Relaxed structures from a DFT study of the etch step HF(g) → F (on 1 Ti) + H (on 1 O) (HF splitting its H-F bond, starting over Ti and O) on bare anatase TiO2(101)

They can include metastable forms and reference structures, such as a clean host or a free molecule. Learned potentials proposed many of the starting structures, and made any amorphous part.

A slab (FHO96Ti48), relaxed in r2SCAN+rVV10 with the first 36 atoms held:
146
Lattice="11.3252 0 0 0 10.2475 0 0 0 27.5" pbc="T T F"
O 3.773 1.525 6
O 7.548 1.525 6
O 11.323 1.525 6
O 1.885 6.649 6
O 5.661 6.649 6
O 9.436 6.649 6
O 1.886 3.627 6.66
O 5.661 3.627 6.66
O 9.436 3.627 6.66
O 3.773 8.751 6.66
O 7.548 8.751 6.66
O 11.323 8.751 6.66
Ti 3.774 3.12 6.878
Ti 7.549 3.12 6.878
Ti 11.324 3.12 6.878
Ti 1.886 8.243 6.878
Ti 5.661 8.243 6.878
Ti 9.436 8.243 6.878
Ti 3.773 0.345 7.408
Ti 7.548 0.345 7.408
Ti 11.323 0.345 7.408
O 3.773 5.083 7.402
O 7.548 5.083 7.402
O 11.323 5.083 7.402
Ti 1.885 5.469 7.408
Ti 5.66 5.469 7.408
Ti 9.435 5.469 7.408
O 1.886 10.207 7.402
O 5.661 10.207 7.402
O 9.436 10.207 7.402
O 3.773 2.171 8.378
O 7.549 2.171 8.378
O 11.324 2.171 8.378
O 1.886 7.295 8.378
O 5.661 7.295 8.378
O 9.436 7.295 8.378
O 3.774 10.167 9.448
O 7.549 10.165 9.449
O 11.323 10.166 9.449
O 1.886 5.035 9.459
O 5.66 5.037 9.452
O 9.437 5.037 9.454
Ti -0.001 1.671 10.32
Ti 3.773 1.675 10.316
Ti 7.549 1.671 10.32
Ti 1.885 6.781 10.322
Ti 5.663 6.791 10.321
Ti 9.437 6.79 10.323
O 1.886 2.071 10.373
O 5.66 2.071 10.371
O 9.437 2.072 10.371
O 3.773 7.188 10.37
O 7.549 7.191 10.37
O 11.324 7.188 10.372
O 1.886 8.687 10.93
O 5.661 8.688 10.937
O 9.437 8.688 10.938
O -0.001 3.564 10.954
O 3.773 3.563 10.954
O 7.549 3.564 10.951
Ti 1.885 3.949 11.014
Ti 5.662 3.952 10.996
Ti 9.437 3.951 10.998
Ti 0 9.071 10.987
Ti 3.77 9.067 10.98
Ti 7.549 9.073 10.987
O 0.003 0.61 11.842
O 3.769 0.61 11.842
O 7.548 0.61 11.841
O 5.662 5.732 11.844
O 9.434 5.732 11.846
O 1.885 5.728 11.853
O 3.766 8.65 12.943
O 0.007 8.652 12.948
O 1.887 3.518 12.991
O 5.659 3.529 12.968
O 9.441 3.528 12.97
O 7.549 8.655 12.954
Ti 3.771 0.204 13.784
Ti 7.548 0.196 13.806
Ti 11.323 0.194 13.803
Ti 1.883 5.292 13.828
Ti 5.666 5.311 13.819
Ti 9.435 5.309 13.821
O 1.888 0.574 13.878
O 5.66 0.587 13.852
O 9.436 0.586 13.852
O -0.001 5.692 13.863
O 3.771 5.694 13.858
O 7.549 5.694 13.866
O 7.549 2.073 14.439
O 1.887 7.19 14.439
O 5.663 7.194 14.419
O 9.434 7.193 14.424
O 0 2.064 14.46
O 3.773 2.062 14.465
Ti 1.882 2.463 14.549
Ti 5.661 2.474 14.495
Ti 9.435 2.47 14.498
Ti 3.771 7.58 14.456
Ti 7.549 7.599 14.479
Ti 11.323 7.591 14.471
O 3.798 9.341 15.32
O 11.298 9.345 15.33
O 7.549 9.352 15.341
O 1.886 4.226 15.379
O 5.651 4.236 15.361
O 9.434 4.231 15.363
O 5.691 1.999 16.436
O 9.429 1.984 16.441
O 3.803 7.102 16.424
O 7.543 7.104 16.43
O 11.315 7.099 16.415
O 1.873 1.98 16.501
Ti 3.772 8.982 17.292
O 1.883 9.358 17.275
Ti 1.884 3.791 17.433
Ti 5.645 3.828 17.411
Ti 9.433 3.816 17.41
O 3.764 4.229 17.418
O 7.536 4.212 17.413
O 11.323 4.195 17.419
Ti 0.006 8.949 17.361
Ti 7.556 8.934 17.39
O 5.668 9.319 17.375
O 9.437 9.328 17.369
Ti 5.678 1.04 17.927
Ti 9.437 1.032 17.94
Ti -0.001 6.169 17.924
Ti 3.752 6.199 17.945
Ti 7.542 6.165 17.936
Ti 1.885 1.013 18.04
O 3.799 0.541 18.077
O 7.554 0.523 18.165
O 11.314 0.525 18.157
O 1.879 5.666 18.159
O 5.642 5.684 18.174
O 9.434 5.663 18.153
O 5.645 2.637 18.808
O 9.429 2.637 18.813
O 0.035 7.779 18.78
O 3.632 7.843 18.79
O 7.556 7.767 18.805
O 1.898 2.64 18.861
H 2.558 9.055 19.697
F 2.1 9.854 19.944

A slab (FHO96Ti48), relaxed in r2SCAN+rVV10 with the first 36 atoms held:
146
Lattice="11.3252 0 0 0 10.2475 0 0 0 27.5" pbc="T T F"
O 3.773 1.525 6
O 7.548 1.525 6
O 11.323 1.525 6
O 1.885 6.649 6
O 5.661 6.649 6
O 9.436 6.649 6
O 1.886 3.627 6.66
O 5.661 3.627 6.66
O 9.436 3.627 6.66
O 3.773 8.751 6.66
O 7.548 8.751 6.66
O 11.323 8.751 6.66
Ti 3.774 3.12 6.878
Ti 7.549 3.12 6.878
Ti 11.324 3.12 6.878
Ti 1.886 8.243 6.878
Ti 5.661 8.243 6.878
Ti 9.436 8.243 6.878
Ti 3.773 0.345 7.408
Ti 7.548 0.345 7.408
Ti 11.323 0.345 7.408
O 3.773 5.083 7.402
O 7.548 5.083 7.402
O 11.323 5.083 7.402
Ti 1.885 5.469 7.408
Ti 5.66 5.469 7.408
Ti 9.435 5.469 7.408
O 1.886 10.207 7.402
O 5.661 10.207 7.402
O 9.436 10.207 7.402
O 3.773 2.171 8.378
O 7.549 2.171 8.378
O 11.324 2.171 8.378
O 1.886 7.295 8.378
O 5.661 7.295 8.378
O 9.436 7.295 8.378
O 7.548 10.164 9.45
O 1.886 5.037 9.454
O 5.66 5.039 9.451
O 9.437 5.039 9.451
O 3.773 10.164 9.451
O 11.324 10.164 9.451
Ti -0.001 1.668 10.322
Ti 3.773 1.669 10.322
Ti 7.548 1.669 10.321
Ti 1.887 6.788 10.321
Ti 5.661 6.793 10.321
Ti 9.437 6.792 10.322
O 1.886 2.069 10.371
O 5.661 2.069 10.37
O 9.436 2.069 10.37
O -0.001 7.191 10.371
O 3.773 7.191 10.372
O 7.549 7.192 10.37
O -0.001 3.564 10.946
O 3.773 3.564 10.946
O 7.549 3.564 10.945
O 1.886 8.687 10.941
O 5.661 8.688 10.941
O 9.437 8.688 10.941
Ti 1.886 3.948 10.999
Ti 5.66 3.95 10.991
Ti 9.436 3.95 10.991
Ti -0.001 9.073 10.99
Ti 3.772 9.074 10.99
Ti 7.548 9.073 10.988
O 0.001 0.608 11.845
O 3.771 0.608 11.845
O 7.548 0.607 11.843
O 1.886 5.727 11.847
O 5.662 5.732 11.844
O 9.436 5.731 11.844
O 1.886 3.518 12.974
O 5.656 3.527 12.959
O 9.442 3.526 12.96
O 7.548 8.649 12.956
O -0.001 8.651 12.957
O 3.772 8.651 12.957
Ti 0 0.187 13.812
Ti 3.772 0.186 13.813
Ti 7.547 0.187 13.809
Ti 1.886 5.3 13.815
Ti 5.663 5.31 13.813
Ti 9.437 5.309 13.814
O 1.886 0.573 13.868
O 5.66 0.573 13.859
O 9.438 0.573 13.859
O -0.001 5.693 13.861
O 3.772 5.693 13.86
O 7.549 5.694 13.859
O 7.548 2.068 14.422
O 1.886 7.188 14.432
O 5.661 7.189 14.432
O 9.437 7.19 14.433
O -0.001 2.062 14.453
O 3.774 2.062 14.453
Ti 1.885 2.463 14.515
Ti 5.66 2.467 14.483
Ti 9.434 2.466 14.483
Ti 0 7.588 14.478
Ti 3.771 7.587 14.478
Ti 7.548 7.592 14.48
O 0 9.341 15.347
O 3.772 9.341 15.347
O 7.549 9.343 15.346
O 1.886 4.221 15.361
O 5.661 4.223 15.351
O 9.436 4.223 15.351
O 5.687 1.975 16.427
O 9.411 1.975 16.426
O -0.001 7.094 16.426
O 3.773 7.094 16.426
O 7.548 7.09 16.429
O 1.886 1.969 16.472
Ti 1.887 3.804 17.402
Ti 5.66 3.801 17.393
Ti 9.438 3.801 17.393
O 3.775 4.193 17.39
O 7.549 4.189 17.395
O 11.323 4.193 17.39
Ti 3.784 8.928 17.383
Ti 7.549 8.914 17.393
Ti 11.313 8.927 17.383
O 1.886 9.328 17.395
O 5.667 9.307 17.379
O 9.431 9.307 17.378
Ti 5.671 1.024 17.923
Ti 9.427 1.023 17.923
Ti 7.549 6.143 17.93
Ti 3.774 6.152 17.929
Ti 11.323 6.152 17.929
Ti 1.886 0.987 17.974
O 3.792 0.527 18.111
O 11.306 0.527 18.111
O 7.549 0.509 18.162
O 1.886 5.648 18.156
O 5.661 5.642 18.154
O 9.437 5.642 18.154
O 5.653 2.621 18.801
O 9.444 2.621 18.801
O 1.886 2.667 18.837
O 7.549 7.744 18.804
O 3.779 7.755 18.795
O 11.318 7.755 18.796
F 1.887 0.666 20.238
H 1.887 1.62 20.217

A slab (FHO96Ti48), relaxed in r2SCAN+rVV10 with the first 36 atoms held:
146
Lattice="11.3252 0 0 0 10.2475 0 0 0 27.5" pbc="T T F"
O 3.773 1.525 6
O 7.548 1.525 6
O 11.323 1.525 6
O 1.885 6.649 6
O 5.661 6.649 6
O 9.436 6.649 6
O 1.886 3.627 6.66
O 5.661 3.627 6.66
O 9.436 3.627 6.66
O 3.773 8.751 6.66
O 7.548 8.751 6.66
O 11.323 8.751 6.66
Ti 3.774 3.12 6.878
Ti 7.549 3.12 6.878
Ti 11.324 3.12 6.878
Ti 1.886 8.243 6.878
Ti 5.661 8.243 6.878
Ti 9.436 8.243 6.878
Ti 3.773 0.345 7.408
Ti 7.548 0.345 7.408
Ti 11.323 0.345 7.408
O 3.773 5.083 7.402
O 7.548 5.083 7.402
O 11.323 5.083 7.402
Ti 1.885 5.469 7.408
Ti 5.66 5.469 7.408
Ti 9.435 5.469 7.408
O 1.886 10.207 7.402
O 5.661 10.207 7.402
O 9.436 10.207 7.402
O 3.773 2.171 8.378
O 7.549 2.171 8.378
O 11.324 2.171 8.378
O 1.886 7.295 8.378
O 5.661 7.295 8.378
O 9.436 7.295 8.378
O 1.885 5.043 9.448
O 5.662 5.043 9.449
O 9.436 5.042 9.449
O -0.001 10.161 9.452
O 3.774 10.158 9.46
O 7.547 10.161 9.454
Ti 3.776 1.658 10.323
Ti 7.549 1.667 10.323
Ti 11.322 1.667 10.322
Ti 1.887 6.799 10.316
Ti 5.66 6.795 10.32
Ti 9.436 6.795 10.32
O 1.887 2.065 10.37
O 5.661 2.065 10.371
O 9.436 2.068 10.37
O -0.001 7.196 10.371
O 3.773 7.195 10.372
O 7.548 7.196 10.371
O 3.774 3.564 10.93
O 7.548 3.564 10.938
O 11.324 3.564 10.937
Ti 1.889 3.943 10.98
Ti 5.659 3.948 10.986
Ti 9.435 3.95 10.987
O 1.887 8.687 10.954
O 5.66 8.688 10.954
O 9.436 8.688 10.951
Ti 3.774 9.073 11.014
Ti 7.548 9.075 10.998
Ti 11.323 9.076 10.996
O 7.551 0.609 11.846
O 11.322 0.609 11.845
O 1.89 5.734 11.842
O 5.656 5.734 11.842
O 9.437 5.734 11.84
O 3.775 0.605 11.853
O 1.893 3.526 12.943
O 5.653 3.528 12.948
O 9.436 3.532 12.954
O 3.773 8.642 12.991
O 0.001 8.653 12.968
O 7.544 8.653 12.97
Ti 3.778 0.169 13.829
Ti 7.55 0.186 13.82
Ti 11.321 0.187 13.819
Ti 1.888 5.329 13.784
Ti 5.661 5.318 13.804
Ti 9.435 5.319 13.806
O 1.889 0.57 13.858
O 5.66 0.569 13.862
O 9.436 0.571 13.865
O -0.001 5.712 13.851
O 3.772 5.699 13.878
O 7.549 5.71 13.851
O 3.773 2.067 14.439
O 7.551 2.07 14.424
O 11.322 2.071 14.419
O 9.436 7.197 14.44
Ti 1.889 2.458 14.456
Ti 5.661 2.468 14.471
Ti 9.436 2.474 14.479
O 1.888 7.186 14.465
O 5.66 7.188 14.461
Ti 3.776 7.587 14.548
Ti 7.549 7.595 14.498
Ti 11.322 7.597 14.495
O 1.861 4.218 15.32
O 5.688 4.222 15.329
O 9.436 4.229 15.341
O 0.008 9.36 15.361
O 3.774 9.35 15.379
O 7.551 9.355 15.363
O 1.857 1.979 16.424
O 5.67 1.976 16.415
O 9.442 1.981 16.43
O 7.557 7.108 16.442
O 11.295 7.123 16.436
O 3.787 7.104 16.502
Ti 1.889 3.86 17.291
O 3.777 4.237 17.273
Ti 5.654 3.826 17.361
Ti 9.43 3.812 17.389
O 7.548 4.206 17.368
O 11.317 4.198 17.375
Ti 3.777 8.916 17.433
Ti 7.553 8.941 17.41
Ti 0.014 8.953 17.411
O 5.662 9.32 17.419
O 9.449 9.338 17.412
O 1.896 9.354 17.417
Ti 5.661 1.046 17.924
Ti 9.443 1.042 17.936
Ti 1.908 1.076 17.945
Ti 7.548 6.158 17.941
Ti 11.307 6.165 17.928
Ti 3.775 6.137 18.04
O 1.861 5.666 18.079
O 3.781 0.544 18.16
O 7.551 0.541 18.153
O 0.018 0.562 18.175
O 5.671 5.649 18.158
O 9.431 5.648 18.165
O 9.43 2.645 18.804
O 2.029 2.722 18.79
O 5.625 2.657 18.78
O 0.015 7.764 18.808
O 7.557 7.762 18.813
O 3.763 7.765 18.862
H 3.095 3.926 19.694
F 3.556 4.723 19.944
